Relaxed surfaces of Ta2B (I4/mcm)

Miller indices refer to the conventional cell with roughly a = 5.8 Å, c = 4.9 Å. A slab's termination, or an adsorbate's site, needn't be the most stable one. Unless it was free, the lattice is the bulk crystal's, which may come from another functional.

A (213) slab (16 B and 32 Ta atoms), relaxed in r2SCAN with the first 20 atoms held:
48
Lattice="4.7602 0 0 -1.2428 12.4526 0 0 0 25.2057" pbc="T T F"
Ta 3.071 1.373 10.542
Ta 0.657 9.675 10.541
Ta -0.516 6.869 10.771
B 1.864 7.541 10.885
B 1.864 11.575 11.572
Ta -0.516 12.247 11.687
Ta 1.9 5.29 11.915
Ta 3.071 9.441 11.916
Ta 0.727 2.485 12.145
B 3.107 3.156 12.259
B 3.107 7.19 12.946
Ta 0.727 7.862 13.061
Ta 3.143 0.905 13.29
Ta -0.446 5.056 13.29
Ta 0.727 10.552 13.519
B 3.107 11.224 13.633
B 4.35 2.805 14.32
Ta 1.97 3.477 14.435
Ta 0.797 0.671 14.664
Ta 3.143 8.973 14.664
Ta 3.056 0.492 7.698
B -0.346 12.182 7.838
Ta -0.411 5.98 7.924
Ta 0.588 10.123 7.893
Ta 3.02 3.213 8.063
B 0.7 3.883 8.375
B 0.576 7.89 8.84
Ta 2.959 8.476 8.916
Ta 0.675 1.649 9.035
Ta 1.916 5.783 9.176
Ta 2.955 11.198 9.382
B 0.546 11.947 9.467
B 1.781 3.549 10.099
Ta 4.206 4.17 10.352
Ta 2.008 6.177 14.854
B -0.327 6.798 15.107
B -0.335 10.851 15.739
Ta 2.016 11.6 15.824
Ta 4.298 4.564 16.029
Ta 0.778 8.697 16.17
Ta 3.255 1.87 16.29
B 0.878 2.457 16.366
B 0.754 6.463 16.831
Ta 3.194 7.134 17.142
Ta 0.866 0.224 17.313
Ta 1.865 4.366 17.281
B 0.557 10.617 17.368
Ta 3.158 9.854 17.508

A (431) slab (20 B and 40 Ta atoms), relaxed in r2SCAN with the first 24 atoms held:
60
Lattice="4.7602 0 0 -0.8208 15.197 0 0 0 25.7829" pbc="T T F"
Ta 4.244 5.041 10.828
B 3.107 7.238 10.921
Ta 3.282 14.501 11.015
Ta 0.868 13.158 11.39
B 1.864 5.224 11.484
Ta 0.727 7.421 11.577
Ta 1.759 1.013 11.954
B 0.621 3.21 12.047
Ta 0.797 10.474 12.141
Ta 3.143 9.131 12.516
B 4.139 1.197 12.61
Ta 3.002 3.394 12.703
Ta 3.213 12.183 13.08
B 2.075 14.38 13.173
Ta 3.071 6.446 13.267
Ta 0.657 5.103 13.642
B 0.832 12.367 13.736
Ta -0.305 14.564 13.829
Ta 0.727 8.156 14.206
B -0.41 10.353 14.299
Ta 0.586 2.419 14.393
Ta 2.932 1.076 14.768
B 3.107 8.339 14.862
Ta 1.97 10.536 14.955
Ta 3.175 1.917 7.572
B 1.905 3.88 7.775
Ta 1.951 11.553 7.836
B 0.914 2.406 8.091
Ta -0.423 10.105 8.105
Ta 4.262 4.304 8.174
Ta -0.332 12.997 8.578
B 3.166 15.096 8.794
Ta 4.349 7.364 8.918
Ta 1.931 5.947 9.115
Ta 1.648 0.319 9.193
B 2.127 13.484 9.21
Ta 1.992 9.033 9.537
B 0.722 11.129 9.871
Ta 1.892 3.339 10.006
Ta 4.214 1.971 10.201
B -0.33 9.406 10.327
Ta 3.132 11.482 10.459
Ta 3.082 4.095 15.324
B 1.784 6.171 15.456
Ta 2.001 13.605 15.582
Ta -0.439 12.238 15.777
B 0.731 4.448 15.912
Ta 4.222 6.544 16.246
Ta 0.627 0.061 16.59
B 4.087 2.092 16.573
Ta -0.477 9.63 16.668
Ta 1.865 8.212 16.865
B 3.048 0.481 16.989
Ta 1.786 2.58 17.205
Ta 1.952 11.273 17.608
Ta 1.876 5.472 17.678
B 0.54 13.171 17.692
Ta 4.263 4.023 17.947
B -0.452 11.697 18.008
Ta 3.039 13.66 18.211

A (510) slab (20 B and 40 Ta atoms), relaxed in r2SCAN with the first 22 atoms held:
60
Lattice="4.8646 0 0 -2.4323 14.7537 0 0 0 26.25" pbc="T T F"
Ta 2.432 9.646 11.233
B -1.216 13.619 11.423
B 1.216 13.619 11.423
Ta 0 2.838 11.612
Ta 2.432 0.945 11.991
Ta 0 5.864 11.99
Ta 2.432 3.972 12.368
B -1.216 7.944 12.558
B 1.216 7.944 12.558
Ta 2.432 11.917 12.747
Ta 0 0.189 13.124
Ta 0 10.025 13.126
Ta 0 13.051 13.503
B 1.216 2.27 13.692
B 3.648 2.27 13.692
Ta 2.432 6.242 13.882
Ta 0 4.35 14.26
Ta 2.432 9.269 14.259
Ta 0 7.376 14.638
B -1.216 11.349 14.827
B 1.216 11.349 14.827
Ta 2.432 0.568 15.017
Ta 2.432 14.643 7.587
B 1.522 1.267 8.233
B 3.343 1.267 8.233
Ta 0 11.418 8.156
Ta 2.432 5.014 8.313
Ta 0 3.139 8.531
Ta 2.432 8.11 8.606
Ta 0 6.196 8.941
B -1.531 10.253 9.23
B 1.531 10.253 9.23
Ta 0 14.113 9.292
Ta 2.432 12.407 9.62
Ta 2.432 2.6 9.825
Ta 0 0.545 10.165
Ta 0 8.613 10.239
B 1.005 4.544 10.274
B 3.86 4.544 10.274
Ta 2.432 6.572 10.788
Ta 0 11.522 10.813
Ta 2.432 13.445 15.437
Ta 2.432 3.642 15.462
Ta 0 1.601 16.011
B 1.005 5.67 15.976
B 3.86 5.67 15.976
Ta 0 9.669 16.085
Ta 2.432 7.614 16.425
Ta 0 12.561 16.63
Ta 2.432 10.855 16.958
B -0.901 14.714 17.02
B 0.901 14.714 17.02
Ta 0 4.018 17.309
Ta 2.432 2.104 17.644
Ta 0 7.075 17.719
Ta 2.432 5.2 17.937
B 1.522 8.947 18.017
B 3.343 8.947 18.017
Ta 2.432 13.55 18.094
Ta 0 10.325 18.663

A (314) slab (22 B and 44 Ta atoms), relaxed in r2SCAN with the first 24 atoms held:
66
Lattice="4.7602 0 0 2.2746 16.8934 0 0 0 26.0416" pbc="T T F"
Ta 4.244 6.493 11.333
Ta 5.417 9.308 11.332
B 1.864 7.153 11.502
B 5.382 15.6 11.502
Ta 1.829 13.445 11.671
Ta 3.002 16.26 11.67
Ta 0.727 2.011 12.346
Ta 1.9 4.826 12.345
B 3.107 2.671 12.514
B 1.864 11.117 12.514
Ta 3.071 8.963 12.683
Ta 4.244 11.778 12.683
Ta 3.143 0.343 13.358
Ta 4.244 14.422 13.359
B 3.107 6.635 13.527
B 6.624 15.082 13.527
Ta 4.314 4.48 13.696
Ta 5.487 7.295 13.696
Ta 5.487 9.94 14.371
Ta 1.9 12.755 14.371
B 4.35 2.153 14.54
B 3.107 10.6 14.54
Ta 0.797 -0.002 14.709
Ta 1.97 2.813 14.709
Ta 3.066 0.386 7.74
Ta 4.199 14.442 7.754
B 3.208 16.485 7.827
Ta 3.025 3.073 8.331
Ta 4.349 5.844 8.42
B 0.704 3.714 8.707
Ta 5.299 10 8.715
B 4.289 12.116 8.746
Ta 1.776 12.742 8.668
Ta 0.686 1.429 9.163
Ta 6.504 15.41 9.296
B 4.091 16.151 9.443
B 5.317 7.685 9.472
Ta 2.941 8.251 9.612
Ta 1.913 5.546 9.653
Ta 2.949 10.921 10.305
Ta 4.185 13.835 10.347
B 1.777 3.244 10.384
B 5.284 11.686 10.393
Ta 3.078 1.051 10.643
Ta 4.205 3.839 10.696
Ta 2.009 5.467 15.346
Ta 3.136 8.255 15.399
B 3.205 14.513 15.649
B 4.437 6.062 15.658
Ta 4.304 12.364 15.695
Ta 5.54 15.278 15.737
Ta 3.273 1.055 16.429
Ta 4.301 3.76 16.389
B 0.897 1.621 16.57
B 4.397 10.049 16.599
Ta 1.984 10.789 16.746
Ta 5.528 7.877 16.879
B 5.51 5.592 17.335
B 4.199 14.084 17.296
Ta 3.19 16.199 17.326
Ta 1.953 13.458 17.374
Ta 1.866 3.462 17.621
Ta 3.19 6.233 17.71
B 5.28 9.714 18.215
Ta 3.148 8.92 18.301
Ta 4.289 11.757 18.288

A (314) slab (22 B and 44 Ta atoms), relaxed in r2SCAN with the first 22 atoms held:
66
Lattice="4.7602 0 0 2.2746 16.8934 0 0 0 25.367" pbc="T T F"
Ta 3.071 8.963 10.827
Ta 4.244 11.778 10.826
Ta 3.143 0.343 11.502
Ta 4.244 14.422 11.502
B 3.107 6.635 11.671
B 6.624 15.082 11.671
Ta 4.314 4.48 11.84
Ta 5.487 7.295 11.839
Ta 5.487 9.94 12.515
Ta 1.9 12.755 12.514
B 4.35 2.153 12.683
B 3.107 10.6 12.683
Ta 0.797 -0.002 12.853
Ta 1.97 2.813 12.852
Ta 1.97 5.458 13.528
Ta 3.143 8.273 13.527
B 4.35 6.118 13.696
B 3.107 14.565 13.696
Ta 4.314 12.41 13.865
Ta 5.487 15.225 13.865
Ta 3.213 0.975 14.541
Ta 4.386 3.791 14.54
Ta 0.827 1.328 7.587
Ta 6.595 15.481 7.579
Ta 1.83 5.492 7.889
Ta 3.055 8.31 7.918
B 4.313 16.084 7.896
B 5.652 7.547 7.999
Ta 3.025 10.983 8.485
Ta 4.275 13.848 8.472
B 1.797 3.186 8.601
Ta 3.169 1.059 8.817
Ta 4.192 3.756 8.781
B 5.514 11.627 8.876
Ta 5.44 9.362 9.35
Ta 4.198 6.436 9.46
B 1.789 7.173 9.607
B 5.318 15.666 9.579
Ta 1.875 13.507 9.781
Ta 2.991 16.272 9.845
Ta 0.764 2.034 10.501
Ta 1.901 4.814 10.489
B 1.792 11.175 10.546
B 3.153 2.661 10.723
B 4.304 10.092 14.644
B 0.904 1.578 14.821
Ta 5.556 7.939 14.878
Ta 1.932 10.719 14.866
Ta 1.98 13.375 15.522
Ta 3.096 16.139 15.586
B 0.908 5.58 15.76
B 4.413 13.98 15.788
Ta 3.259 6.317 15.907
Ta 2.017 3.391 16.017
B 1.943 1.126 16.491
Ta 3.265 8.997 16.586
Ta 4.288 11.694 16.55
B 5.66 9.568 16.766
Ta 4.431 1.771 16.882
Ta 5.456 15.798 16.895
Ta 4.402 4.443 17.449
B 1.805 5.206 17.368
Ta 5.627 7.261 17.478
B 5.419 13.563 17.471
Ta 1.869 11.425 17.78
Ta 3.136 14.165 17.788
